Relaxed structures from a DFT study of the reaction Ga(C2H5)3(g) → Ga(C2H5)2* + C2H5* (dissociative adsorption) at two neighbouring rebonded atoms at a step's foot (bare Si and bare Si) on otherwise H-covered Si(001)-2×1 with rebonded SB steps

They can include metastable forms and reference structures, such as a clean host or a free molecule. Learned potentials proposed many of the starting structures, and made any amorphous part.

A slab (C6GaH105Si204), relaxed in r2SCAN+rVV10 with the first 128 atoms held:
316
Lattice="15.3748 0 0 0 30.7495 0 0 0 27.5" pbc="T T F"
H 1.922 0.789 6
H 5.766 0.789 6
H 9.609 0.789 6
H 13.453 0.789 6
H 1.922 3.055 6
H 5.766 3.055 6
H 9.609 3.055 6
H 13.453 3.055 6
H 1.922 4.633 6
H 5.766 4.633 6
H 9.609 4.633 6
H 13.453 4.633 6
H 1.922 6.899 6
H 5.766 6.899 6
H 9.609 6.899 6
H 13.453 6.899 6
H 1.922 8.476 6
H 5.766 8.476 6
H 9.609 8.476 6
H 13.453 8.476 6
H 1.922 10.742 6
H 5.766 10.742 6
H 9.609 10.742 6
H 13.453 10.742 6
H 1.922 12.32 6
H 5.766 12.32 6
H 9.609 12.32 6
H 13.453 12.32 6
H 1.922 14.586 6
H 5.766 14.586 6
H 9.609 14.586 6
H 13.453 14.586 6
H 1.922 16.164 6
H 5.766 16.164 6
H 9.609 16.164 6
H 13.453 16.164 6
H 1.922 18.43 6
H 5.766 18.43 6
H 9.609 18.43 6
H 13.453 18.43 6
H 1.922 20.007 6
H 5.766 20.007 6
H 9.609 20.007 6
H 13.453 20.007 6
H 1.922 22.273 6
H 5.766 22.273 6
H 9.609 22.273 6
H 13.453 22.273 6
H 1.922 23.851 6
H 5.766 23.851 6
H 9.609 23.851 6
H 13.453 23.851 6
H 1.922 26.117 6
H 5.766 26.117 6
H 9.609 26.117 6
H 13.453 26.117 6
H 1.922 27.695 6
H 5.766 27.695 6
H 9.609 27.695 6
H 13.453 27.695 6
H 1.922 29.961 6
H 5.766 29.961 6
H 9.609 29.961 6
H 13.453 29.961 6
Si 1.922 1.922 6.968
Si 5.766 1.922 6.968
Si 9.609 1.922 6.968
Si 13.453 1.922 6.968
Si 1.922 5.766 6.968
Si 5.766 5.766 6.968
Si 9.609 5.766 6.968
Si 13.453 5.766 6.968
Si 1.922 9.609 6.968
Si 5.766 9.609 6.968
Si 9.609 9.609 6.968
Si 13.453 9.609 6.968
Si 1.922 13.453 6.968
Si 5.766 13.453 6.968
Si 9.609 13.453 6.968
Si 13.453 13.453 6.968
Si 1.922 17.297 6.968
Si 5.766 17.297 6.968
Si 9.609 17.297 6.968
Si 13.453 17.297 6.968
Si 1.922 21.14 6.968
Si 5.766 21.14 6.968
Si 9.609 21.14 6.968
Si 13.453 21.14 6.968
Si 1.922 24.984 6.968
Si 5.766 24.984 6.968
Si 9.609 24.984 6.968
Si 13.453 24.984 6.968
Si 1.922 28.828 6.968
Si 5.766 28.828 6.968
Si 9.609 28.828 6.968
Si 13.453 28.828 6.968
Si 0 1.922 8.327
Si 3.844 1.922 8.327
Si 7.687 1.922 8.327
Si 11.531 1.922 8.327
Si 0 5.766 8.327
Si 3.844 5.766 8.327
Si 7.687 5.766 8.327
Si 11.531 5.766 8.327
Si 0 9.609 8.327
Si 3.844 9.609 8.327
Si 7.687 9.609 8.327
Si 11.531 9.609 8.327
Si 0 13.453 8.327
Si 3.844 13.453 8.327
Si 7.687 13.453 8.327
Si 11.531 13.453 8.327
Si 0 17.297 8.327
Si 3.844 17.297 8.327
Si 7.687 17.297 8.327
Si 11.531 17.297 8.327
Si 0 21.14 8.327
Si 3.844 21.14 8.327
Si 7.687 21.14 8.327
Si 11.531 21.14 8.327
Si 0 24.984 8.327
Si 3.844 24.984 8.327
Si 7.687 24.984 8.327
Si 11.531 24.984 8.327
Si 0 28.828 8.327
Si 3.844 28.828 8.327
Si 7.687 28.828 8.327
Si 11.531 28.828 8.327
Si 0.002 3.843 9.63
Si 3.846 3.844 9.631
Si 7.686 3.844 9.631
Si 11.529 3.844 9.631
Si 3.871 11.528 9.613
Si 7.666 11.52 9.628
Si 11.543 11.528 9.613
Si 15.367 11.523 9.615
Si 3.863 26.911 9.615
Si 7.668 26.911 9.615
Si 11.551 26.911 9.616
Si 15.355 26.911 9.616
Si 3.87 15.382 9.667
Si 7.657 15.383 9.668
Si 11.554 15.382 9.667
Si 15.355 15.383 9.666
Si 3.877 19.219 9.71
Si 7.653 19.219 9.71
Si 11.563 19.219 9.711
Si 15.342 19.219 9.711
Si 3.868 23.057 9.668
Si 7.662 23.057 9.668
Si 11.556 23.057 9.669
Si 15.35 23.057 9.669
Si 0.008 7.714 9.788
Si 3.853 7.718 9.8
Si 7.672 7.714 9.795
Si 11.523 7.716 9.79
Si 3.845 30.718 9.793
Si 7.686 30.718 9.794
Si 11.534 30.718 9.794
Si 15.372 30.719 9.794
Si 1.923 3.844 10.943
Si 9.608 3.844 10.945
Si 13.453 3.84 10.942
Si 1.931 11.499 10.869
Si 9.622 11.504 10.9
Si 13.444 11.598 10.948
Si 9.606 15.396 10.948
Si 1.922 26.94 10.869
Si 9.609 26.941 10.869
Si 5.766 3.851 10.951
Si 5.764 11.573 10.969
Si 1.925 15.384 10.952
Si 1.922 19.22 11.006
Si 9.607 19.223 11.005
Si 1.922 23.057 10.953
Si 9.609 23.059 10.952
Si 5.765 26.857 10.957
Si 13.453 26.858 10.958
Si 5.763 15.428 11.075
Si 13.456 15.448 11.062
Si 5.765 23.01 11.072
Si 13.453 23.011 11.073
Si 9.599 7.742 11.228
Si 13.454 7.748 11.218
Si 1.925 7.755 11.236
Si 5.765 19.22 11.175
Si 13.453 19.224 11.174
Si 1.921 30.679 11.233
Si 5.764 30.658 11.241
Si 9.611 30.678 11.232
Si 13.453 30.66 11.245
Si 5.765 7.791 11.266
Si 1.933 13.397 12.158
Si 9.58 13.42 12.168
Si 1.922 25.044 12.161
Si 9.609 25.045 12.161
Si 5.774 13.472 12.337
Si 13.471 13.494 12.327
Si 1.924 17.272 12.304
Si 9.603 17.278 12.306
Si 1.922 21.169 12.304
Si 9.608 21.172 12.304
Si 5.765 24.968 12.338
Si 13.453 24.968 12.338
Si 1.922 2.008 12.426
Si 5.764 2 12.42
Si 9.611 2.007 12.425
Si 13.452 2.003 12.427
Si 1.926 5.674 12.431
Si 5.768 5.688 12.444
Si 9.603 5.672 12.439
Si 13.453 5.675 12.429
Si 1.925 9.85 12.524
Si 13.48 9.837 12.529
Si 1.922 28.589 12.525
Si 9.609 28.589 12.524
Si 9.474 9.801 12.558
Si 5.8 9.894 12.582
Si 5.766 17.274 12.556
Si 13.454 17.281 12.559
Si 5.765 21.167 12.555
Si 13.453 21.169 12.557
Si 5.765 28.559 12.558
Si 13.453 28.558 12.559
Si 11.457 10.741 13.338
Si 11.474 13.219 13.535
Si -0.001 2.637 13.641
Si 3.846 2.633 13.638
Si 7.685 2.624 13.635
Si 11.531 2.641 13.641
Si 0.002 5.048 13.643
Si 3.845 5.043 13.65
Si 11.53 5.054 13.647
Si 0.07 13.148 13.563
Si 3.788 13.13 13.567
Si 7.74 13.11 13.587
Si 0.063 25.304 13.567
Si 3.781 25.304 13.567
Si 7.749 25.306 13.567
Si 11.468 25.306 13.567
Si 7.686 5.031 13.653
Si 3.826 10.631 13.74
Si 0.024 10.655 13.73
Si 0.024 27.803 13.736
Si 3.82 27.803 13.736
Si 7.711 27.804 13.735
Si 11.507 27.804 13.736
Si 0.118 17.185 13.804
Si 3.729 17.181 13.805
Si 7.8 17.183 13.81
Si 11.413 17.195 13.802
Si 0.116 21.259 13.804
Si 3.728 21.258 13.804
Si 7.802 21.261 13.804
Si 11.414 21.262 13.803
Si 7.671 10.595 13.939
H 5.546 8.048 14.936
Si 0.717 15.076 14.904
Si 3.138 15.065 14.899
Si 8.378 15.063 14.901
Si 10.798 15.101 14.92
Si 0.712 23.372 14.901
Si 3.133 23.371 14.901
Si 8.398 23.373 14.901
Si 10.818 23.374 14.901
H 0 2.11 15.038
H 3.844 2.101 15.034
H 7.686 2.09 15.029
H 11.531 2.114 15.038
H 11.542 5.577 15.043
H 15.372 5.575 15.04
H 9.036 7.61 14.974
Si 0.716 19.222 14.982
Si 3.13 19.22 14.981
Si 8.398 19.224 14.981
Si 10.813 19.229 14.983
H 7.709 5.517 15.061
H 3.827 5.55 15.051
H 15.372 10.15 15.133
H 0.04 28.294 15.146
H 3.804 28.294 15.145
H 7.727 28.295 15.145
H 11.491 28.294 15.146
H 3.771 10.158 15.151
H 10.321 8.629 15.594
H 9.709 12.29 15.785
C 9.353 8.179 15.858
C 5.607 7.83 16.011
H 6.227 6.935 16.108
Ga 8.009 9.624 16.248
H 4.596 7.557 16.335
H 0.225 15.067 16.314
H 3.619 15.068 16.313
H 7.909 15.072 16.319
H 11.317 15.074 16.319
H 0.227 23.37 16.314
H 3.617 23.37 16.314
H 7.913 23.372 16.314
H 11.304 23.371 16.314
H 0.221 19.219 16.391
H 3.623 19.219 16.391
H 7.907 19.225 16.392
H 11.31 19.223 16.391
H 10.756 11.112 16.564
C 6.186 8.999 16.795
H 5.509 9.858 16.765
C 9.946 11.826 16.753
H 10.235 6.436 16.878
C 9.516 7.244 17.057
H 8.564 6.775 17.322
C 8.713 11.149 17.336
H 10.357 12.617 17.391
H 7.914 11.885 17.48
H 9.857 7.788 17.942
H 6.276 8.726 17.854
H 8.94 10.754 18.334

A slab (C6GaH105Si204), relaxed in r2SCAN+rVV10 with the first 128 atoms held:
316
Lattice="15.3748 0 0 0 30.7495 0 0 0 27.5" pbc="T T F"
H 1.922 0.789 6
H 5.766 0.789 6
H 9.609 0.789 6
H 13.453 0.789 6
H 1.922 3.055 6
H 5.766 3.055 6
H 9.609 3.055 6
H 13.453 3.055 6
H 1.922 4.633 6
H 5.766 4.633 6
H 9.609 4.633 6
H 13.453 4.633 6
H 1.922 6.899 6
H 5.766 6.899 6
H 9.609 6.899 6
H 13.453 6.899 6
H 1.922 8.476 6
H 5.766 8.476 6
H 9.609 8.476 6
H 13.453 8.476 6
H 1.922 10.742 6
H 5.766 10.742 6
H 9.609 10.742 6
H 13.453 10.742 6
H 1.922 12.32 6
H 5.766 12.32 6
H 9.609 12.32 6
H 13.453 12.32 6
H 1.922 14.586 6
H 5.766 14.586 6
H 9.609 14.586 6
H 13.453 14.586 6
H 1.922 16.164 6
H 5.766 16.164 6
H 9.609 16.164 6
H 13.453 16.164 6
H 1.922 18.43 6
H 5.766 18.43 6
H 9.609 18.43 6
H 13.453 18.43 6
H 1.922 20.007 6
H 5.766 20.007 6
H 9.609 20.007 6
H 13.453 20.007 6
H 1.922 22.273 6
H 5.766 22.273 6
H 9.609 22.273 6
H 13.453 22.273 6
H 1.922 23.851 6
H 5.766 23.851 6
H 9.609 23.851 6
H 13.453 23.851 6
H 1.922 26.117 6
H 5.766 26.117 6
H 9.609 26.117 6
H 13.453 26.117 6
H 1.922 27.695 6
H 5.766 27.695 6
H 9.609 27.695 6
H 13.453 27.695 6
H 1.922 29.961 6
H 5.766 29.961 6
H 9.609 29.961 6
H 13.453 29.961 6
Si 1.922 1.922 6.968
Si 5.766 1.922 6.968
Si 9.609 1.922 6.968
Si 13.453 1.922 6.968
Si 1.922 5.766 6.968
Si 5.766 5.766 6.968
Si 9.609 5.766 6.968
Si 13.453 5.766 6.968
Si 1.922 9.609 6.968
Si 5.766 9.609 6.968
Si 9.609 9.609 6.968
Si 13.453 9.609 6.968
Si 1.922 13.453 6.968
Si 5.766 13.453 6.968
Si 9.609 13.453 6.968
Si 13.453 13.453 6.968
Si 1.922 17.297 6.968
Si 5.766 17.297 6.968
Si 9.609 17.297 6.968
Si 13.453 17.297 6.968
Si 1.922 21.14 6.968
Si 5.766 21.14 6.968
Si 9.609 21.14 6.968
Si 13.453 21.14 6.968
Si 1.922 24.984 6.968
Si 5.766 24.984 6.968
Si 9.609 24.984 6.968
Si 13.453 24.984 6.968
Si 1.922 28.828 6.968
Si 5.766 28.828 6.968
Si 9.609 28.828 6.968
Si 13.453 28.828 6.968
Si 0 1.922 8.327
Si 3.844 1.922 8.327
Si 7.687 1.922 8.327
Si 11.531 1.922 8.327
Si 0 5.766 8.327
Si 3.844 5.766 8.327
Si 7.687 5.766 8.327
Si 11.531 5.766 8.327
Si 0 9.609 8.327
Si 3.844 9.609 8.327
Si 7.687 9.609 8.327
Si 11.531 9.609 8.327
Si 0 13.453 8.327
Si 3.844 13.453 8.327
Si 7.687 13.453 8.327
Si 11.531 13.453 8.327
Si 0 17.297 8.327
Si 3.844 17.297 8.327
Si 7.687 17.297 8.327
Si 11.531 17.297 8.327
Si 0 21.14 8.327
Si 3.844 21.14 8.327
Si 7.687 21.14 8.327
Si 11.531 21.14 8.327
Si 0 24.984 8.327
Si 3.844 24.984 8.327
Si 7.687 24.984 8.327
Si 11.531 24.984 8.327
Si 0 28.828 8.327
Si 3.844 28.828 8.327
Si 7.687 28.828 8.327
Si 11.531 28.828 8.327
Si -0.001 3.844 9.63
Si 3.842 3.844 9.629
Si 7.687 3.844 9.63
Si 11.53 3.844 9.63
Si 3.865 11.527 9.614
Si 7.668 11.527 9.614
Si 11.555 11.526 9.615
Si 15.35 11.525 9.621
Si 3.863 26.91 9.616
Si 7.668 26.91 9.616
Si 11.551 26.91 9.616
Si 15.355 26.91 9.616
Si 3.868 15.381 9.668
Si 7.662 15.381 9.668
Si 11.558 15.381 9.667
Si 15.351 15.38 9.669
Si 3.877 19.218 9.711
Si 7.655 19.218 9.711
Si 11.564 19.218 9.711
Si 15.342 19.218 9.711
Si 3.869 23.056 9.669
Si 7.663 23.056 9.669
Si 11.556 23.056 9.669
Si 15.35 23.056 9.669
Si 3.848 7.718 9.795
Si 7.685 7.717 9.793
Si 11.532 7.718 9.797
Si 15.371 7.719 9.796
Si 3.845 30.718 9.794
Si 7.685 30.719 9.794
Si 11.534 30.719 9.794
Si 15.372 30.719 9.795
Si 1.921 3.843 10.944
Si 5.764 3.843 10.943
Si 9.609 3.845 10.946
Si 13.452 3.844 10.945
Si 1.924 11.499 10.864
Si 9.612 11.502 10.859
Si 9.611 15.385 10.947
Si 1.922 26.939 10.869
Si 9.609 26.939 10.869
Si 5.767 11.578 10.957
Si 13.449 11.573 10.972
Si 1.923 15.379 10.954
Si 1.922 19.217 11.007
Si 9.609 19.218 11.007
Si 1.922 23.055 10.953
Si 9.609 23.056 10.953
Si 5.765 26.856 10.958
Si 13.453 26.857 10.958
Si 5.764 15.428 11.071
Si 13.455 15.426 11.073
Si 5.766 23.008 11.073
Si 13.453 23.008 11.073
Si 1.923 7.757 11.231
Si 5.768 7.779 11.247
Si 9.607 7.763 11.233
Si 5.766 19.218 11.174
Si 13.453 19.217 11.175
Si 1.921 30.679 11.234
Si 5.764 30.657 11.243
Si 9.61 30.678 11.233
Si 13.452 30.659 11.246
Si 13.451 7.782 11.251
Si 9.616 13.399 12.149
Si 1.925 13.392 12.163
Si 1.922 25.042 12.161
Si 9.609 25.043 12.161
Si 5.766 13.47 12.334
Si 13.453 13.471 12.342
Si 1.923 17.267 12.305
Si 9.609 17.269 12.304
Si 1.922 21.167 12.304
Si 9.609 21.168 12.304
Si 5.766 24.966 12.338
Si 13.453 24.966 12.338
Si 1.921 2.009 12.429
Si 5.763 2 12.423
Si 9.61 2.008 12.426
Si 13.452 2.004 12.427
Si 1.921 5.678 12.428
Si 5.765 5.683 12.425
Si 9.606 5.682 12.43
Si 13.452 5.685 12.426
Si 1.929 9.849 12.515
Si 9.597 9.858 12.51
Si 1.922 28.587 12.525
Si 9.609 28.587 12.525
Si 5.78 9.882 12.56
Si 13.44 9.876 12.589
Si 5.767 17.271 12.555
Si 13.453 17.27 12.557
Si 5.766 21.164 12.555
Si 13.453 21.163 12.556
Si 5.765 28.556 12.559
Si 13.453 28.557 12.56
Si 7.756 13.125 13.546
Si 3.845 2.637 13.641
Si 7.685 2.629 13.635
Si 11.531 2.639 13.643
Si 15.373 2.638 13.642
Si 3.845 5.048 13.64
Si 7.683 5.036 13.638
Si 15.372 5.049 13.641
Si 11.53 5.051 13.642
Si 0.064 13.133 13.569
Si 3.786 13.13 13.568
Si 11.467 13.132 13.562
Si 0.062 25.302 13.567
Si 3.781 25.302 13.567
Si 7.75 25.302 13.567
Si 11.469 25.302 13.567
Si 0.037 10.633 13.731
Si 3.828 10.629 13.731
Si 0.024 27.801 13.736
Si 3.82 27.801 13.736
Si 7.711 27.801 13.736
Si 11.507 27.801 13.736
Si 7.715 10.623 13.776
Si 11.478 10.631 13.762
Si 0.116 17.179 13.805
Si 3.73 17.179 13.804
Si 7.803 17.176 13.804
Si 11.414 17.178 13.805
Si 0.116 21.255 13.804
Si 3.729 21.255 13.803
Si 7.803 21.255 13.804
Si 11.415 21.255 13.804
Si 0.716 15.065 14.902
Si 3.138 15.064 14.902
Si 8.392 15.054 14.89
Si 10.813 15.063 14.895
Si 0.712 23.368 14.9
Si 3.132 23.368 14.9
Si 8.399 23.368 14.9
Si 10.819 23.369 14.9
H -0.001 2.113 15.04
H 3.845 2.111 15.039
H 7.685 2.106 15.034
H 11.53 2.114 15.041
H 7.678 5.54 15.043
H -0.001 5.575 15.039
H 3.845 5.574 15.039
H 11.528 5.579 15.041
Si 0.715 19.217 14.98
Si 3.13 19.217 14.98
Si 8.401 19.216 14.98
Si 10.816 19.217 14.98
H 0.103 10.138 15.138
H 3.809 10.135 15.142
H 0.04 28.293 15.146
H 3.804 28.293 15.146
H 7.727 28.293 15.146
H 11.491 28.293 15.146
H 11.274 9.014 15.635
C 11.336 10.106 15.582
H 8.974 7.664 15.767
H 10.361 10.49 15.925
Ga 7.926 9.954 16.075
H 6.129 12.424 16.117
H 13.407 10.233 16.222
H 7.906 15.049 16.305
H 0.232 15.066 16.316
H 3.623 15.064 16.315
H 11.296 15.059 16.311
H 0.228 23.369 16.314
H 3.616 23.369 16.314
H 7.915 23.369 16.314
H 11.303 23.369 16.314
H 12.505 11.731 16.435
H 0.223 19.218 16.391
H 3.623 19.218 16.391
H 7.908 19.218 16.39
H 11.308 19.218 16.391
C 12.434 10.642 16.498
H 7.429 7.538 16.56
C 8.37 8.101 16.568
C 6.267 12.086 17.15
H 8.429 12.174 17.173
H 5.451 11.394 17.371
C 7.639 11.434 17.351
H 12.247 10.381 17.542
H 6.135 12.962 17.791
C 9.066 7.964 17.922
H 10.019 8.499 17.94
H 9.278 6.919 18.165
H 7.76 11.088 18.381
H 8.455 8.369 18.73

A slab (C6GaH105Si204), relaxed in r2SCAN+rVV10 with the first 128 atoms held:
316
Lattice="15.3748 0 0 0 30.7495 0 0 0 27.5" pbc="T T F"
H 1.922 0.789 6
H 5.766 0.789 6
H 9.609 0.789 6
H 13.453 0.789 6
H 1.922 3.055 6
H 5.766 3.055 6
H 9.609 3.055 6
H 13.453 3.055 6
H 1.922 4.633 6
H 5.766 4.633 6
H 9.609 4.633 6
H 13.453 4.633 6
H 1.922 6.899 6
H 5.766 6.899 6
H 9.609 6.899 6
H 13.453 6.899 6
H 1.922 8.476 6
H 5.766 8.476 6
H 9.609 8.476 6
H 13.453 8.476 6
H 1.922 10.742 6
H 5.766 10.742 6
H 9.609 10.742 6
H 13.453 10.742 6
H 1.922 12.32 6
H 5.766 12.32 6
H 9.609 12.32 6
H 13.453 12.32 6
H 1.922 14.586 6
H 5.766 14.586 6
H 9.609 14.586 6
H 13.453 14.586 6
H 1.922 16.164 6
H 5.766 16.164 6
H 9.609 16.164 6
H 13.453 16.164 6
H 1.922 18.43 6
H 5.766 18.43 6
H 9.609 18.43 6
H 13.453 18.43 6
H 1.922 20.007 6
H 5.766 20.007 6
H 9.609 20.007 6
H 13.453 20.007 6
H 1.922 22.273 6
H 5.766 22.273 6
H 9.609 22.273 6
H 13.453 22.273 6
H 1.922 23.851 6
H 5.766 23.851 6
H 9.609 23.851 6
H 13.453 23.851 6
H 1.922 26.117 6
H 5.766 26.117 6
H 9.609 26.117 6
H 13.453 26.117 6
H 1.922 27.695 6
H 5.766 27.695 6
H 9.609 27.695 6
H 13.453 27.695 6
H 1.922 29.961 6
H 5.766 29.961 6
H 9.609 29.961 6
H 13.453 29.961 6
Si 1.922 1.922 6.968
Si 5.766 1.922 6.968
Si 9.609 1.922 6.968
Si 13.453 1.922 6.968
Si 1.922 5.766 6.968
Si 5.766 5.766 6.968
Si 9.609 5.766 6.968
Si 13.453 5.766 6.968
Si 1.922 9.609 6.968
Si 5.766 9.609 6.968
Si 9.609 9.609 6.968
Si 13.453 9.609 6.968
Si 1.922 13.453 6.968
Si 5.766 13.453 6.968
Si 9.609 13.453 6.968
Si 13.453 13.453 6.968
Si 1.922 17.297 6.968
Si 5.766 17.297 6.968
Si 9.609 17.297 6.968
Si 13.453 17.297 6.968
Si 1.922 21.14 6.968
Si 5.766 21.14 6.968
Si 9.609 21.14 6.968
Si 13.453 21.14 6.968
Si 1.922 24.984 6.968
Si 5.766 24.984 6.968
Si 9.609 24.984 6.968
Si 13.453 24.984 6.968
Si 1.922 28.828 6.968
Si 5.766 28.828 6.968
Si 9.609 28.828 6.968
Si 13.453 28.828 6.968
Si 0 1.922 8.327
Si 3.844 1.922 8.327
Si 7.687 1.922 8.327
Si 11.531 1.922 8.327
Si 0 5.766 8.327
Si 3.844 5.766 8.327
Si 7.687 5.766 8.327
Si 11.531 5.766 8.327
Si 0 9.609 8.327
Si 3.844 9.609 8.327
Si 7.687 9.609 8.327
Si 11.531 9.609 8.327
Si 0 13.453 8.327
Si 3.844 13.453 8.327
Si 7.687 13.453 8.327
Si 11.531 13.453 8.327
Si 0 17.297 8.327
Si 3.844 17.297 8.327
Si 7.687 17.297 8.327
Si 11.531 17.297 8.327
Si 0 21.14 8.327
Si 3.844 21.14 8.327
Si 7.687 21.14 8.327
Si 11.531 21.14 8.327
Si 0 24.984 8.327
Si 3.844 24.984 8.327
Si 7.687 24.984 8.327
Si 11.531 24.984 8.327
Si 0 28.828 8.327
Si 3.844 28.828 8.327
Si 7.687 28.828 8.327
Si 11.531 28.828 8.327
Si -0.002 3.844 9.63
Si 3.841 3.844 9.628
Si 7.687 3.844 9.63
Si 11.53 3.844 9.629
Si 3.869 11.526 9.617
Si 7.667 11.527 9.615
Si 11.553 11.527 9.617
Si 15.351 11.525 9.62
Si 3.863 26.91 9.615
Si 7.668 26.91 9.615
Si 11.551 26.91 9.615
Si 15.355 26.911 9.615
Si 3.867 15.381 9.667
Si 7.663 15.381 9.668
Si 11.558 15.381 9.667
Si 15.35 15.38 9.669
Si 3.876 19.219 9.709
Si 7.655 19.219 9.71
Si 11.566 19.22 9.709
Si 15.342 19.219 9.711
Si 3.869 23.057 9.668
Si 7.663 23.057 9.668
Si 11.556 23.057 9.668
Si 15.35 23.057 9.668
Si 3.852 7.719 9.8
Si 7.685 7.717 9.796
Si 11.528 7.719 9.801
Si 15.371 7.718 9.797
Si 3.842 30.716 9.79
Si 7.685 30.717 9.792
Si 11.536 30.717 9.79
Si 15.372 30.719 9.794
Si 1.92 3.843 10.944
Si 5.762 3.839 10.942
Si 9.609 3.843 10.945
Si 13.451 3.844 10.945
Si 1.924 11.499 10.864
Si 9.608 11.507 10.864
Si 9.612 15.387 10.949
Si 1.922 26.939 10.869
Si 9.609 26.938 10.868
Si 5.771 11.576 10.965
Si 13.449 11.577 10.971
Si 1.922 15.38 10.953
Si 1.922 19.218 11.006
Si 9.612 19.224 11.001
Si 1.922 23.056 10.953
Si 9.61 23.058 10.952
Si 5.765 26.855 10.957
Si 13.453 26.857 10.957
Si 5.764 15.431 11.068
Si 13.454 15.427 11.074
Si 5.766 23.009 11.072
Si 13.453 23.009 11.072
Si 1.924 7.756 11.232
Si 9.6 7.763 11.245
Si 5.764 19.221 11.17
Si 13.454 19.219 11.174
Si 5.76 30.648 11.235
Si 1.921 30.677 11.233
Si 9.614 30.67 11.225
Si 13.453 30.658 11.245
Si 5.774 7.779 11.259
Si 13.45 7.781 11.251
Si 1.922 13.393 12.162
Si 9.613 13.404 12.157
Si 1.922 25.042 12.161
Si 9.609 25.043 12.161
Si 5.764 13.475 12.332
Si 13.449 13.472 12.345
Si 1.923 17.269 12.304
Si 9.614 17.277 12.296
Si 1.922 21.168 12.304
Si 9.61 21.171 12.302
Si 5.766 24.966 12.338
Si 13.453 24.966 12.338
Si 1.92 2.007 12.427
Si 5.755 1.986 12.409
Si 9.617 1.995 12.413
Si 13.452 2.002 12.426
Si 1.921 5.676 12.429
Si 5.767 5.674 12.432
Si 9.6 5.673 12.44
Si 13.45 5.684 12.428
Si 1.93 9.849 12.517
Si 9.59 9.869 12.519
Si 5.765 17.277 12.549
Si 1.921 28.587 12.525
Si 9.61 28.586 12.523
Si 5.792 9.887 12.581
Si 13.442 9.878 12.583
Si 13.453 17.273 12.556
Si 5.766 21.166 12.554
Si 13.453 21.165 12.555
Si 5.764 28.555 12.557
Si 13.453 28.557 12.559
Si 3.845 2.63 13.638
Si 7.683 2.588 13.612
Si 11.529 2.633 13.641
Si 15.372 2.636 13.641
Si 3.844 5.041 13.642
Si 7.679 4.983 13.633
Si 11.529 5.045 13.645
Si 15.371 5.047 13.641
Si 0.062 13.135 13.569
Si 3.784 13.133 13.566
Si 11.464 13.134 13.571
Si 7.749 13.151 13.556
Si 0.062 25.303 13.567
Si 3.781 25.302 13.567
Si 7.75 25.305 13.567
Si 11.469 25.304 13.567
Si 0.037 10.634 13.73
Si 3.828 10.632 13.733
Si 0.024 27.801 13.736
Si 3.82 27.801 13.736
Si 7.711 27.803 13.734
Si 11.508 27.802 13.736
Si 11.482 10.628 13.759
Si 7.719 10.663 13.812
Si 0.117 17.181 13.803
Si 3.731 17.182 13.802
Si 7.804 17.196 13.788
Si 11.415 17.185 13.803
Si 0.116 21.256 13.803
Si 3.729 21.257 13.803
Si 7.803 21.261 13.802
Si 11.416 21.259 13.803
Si 0.715 15.068 14.901
Si 3.137 15.067 14.899
Si 8.39 15.092 14.881
Si 10.809 15.073 14.898
Si 0.712 23.369 14.9
Si 3.132 23.369 14.9
Si 8.399 23.372 14.9
Si 10.82 23.371 14.9
H 3.847 2.101 15.035
H 7.683 2.067 15.013
H 11.525 2.105 15.038
H 15.373 2.11 15.039
H 3.841 5.562 15.042
H 11.53 5.57 15.045
H 15.373 5.572 15.04
Si 0.716 19.219 14.98
Si 3.13 19.219 14.979
Si 8.401 19.224 14.975
Si 10.816 19.222 14.979
H 7.666 5.404 15.059
H 0.096 10.139 15.138
H 3.803 10.143 15.146
H 0.04 28.293 15.146
H 3.805 28.293 15.145
H 7.727 28.296 15.143
H 11.491 28.294 15.145
H 8.764 7.49 15.194
H 11.333 8.967 15.59
C 11.348 10.062 15.566
H 10.357 10.398 15.91
H 7.231 7.408 16.011
Ga 8.068 9.766 16.017
C 8.246 7.813 16.103
H 13.402 10.262 16.243
H 0.232 15.07 16.315
H 3.624 15.067 16.312
H 7.896 15.128 16.29
H 11.287 15.072 16.315
H 0.228 23.369 16.314
H 3.616 23.369 16.314
H 7.915 23.371 16.313
H 11.304 23.371 16.314
H 0.223 19.219 16.39
H 3.623 19.219 16.39
H 7.905 19.218 16.384
H 11.308 19.223 16.39
C 12.408 10.62 16.513
H 12.431 11.713 16.48
H 9.444 12.5 16.858
H 7.716 12.813 16.901
H 9.021 6.175 17.317
C 8.938 7.265 17.348
C 8.533 12.333 17.444
H 9.95 7.662 17.456
H 12.216 10.322 17.547
C 8.254 10.85 17.652
H 7.324 10.712 18.219
H 8.393 7.525 18.258
H 9.036 10.374 18.254
H 8.656 12.871 18.388
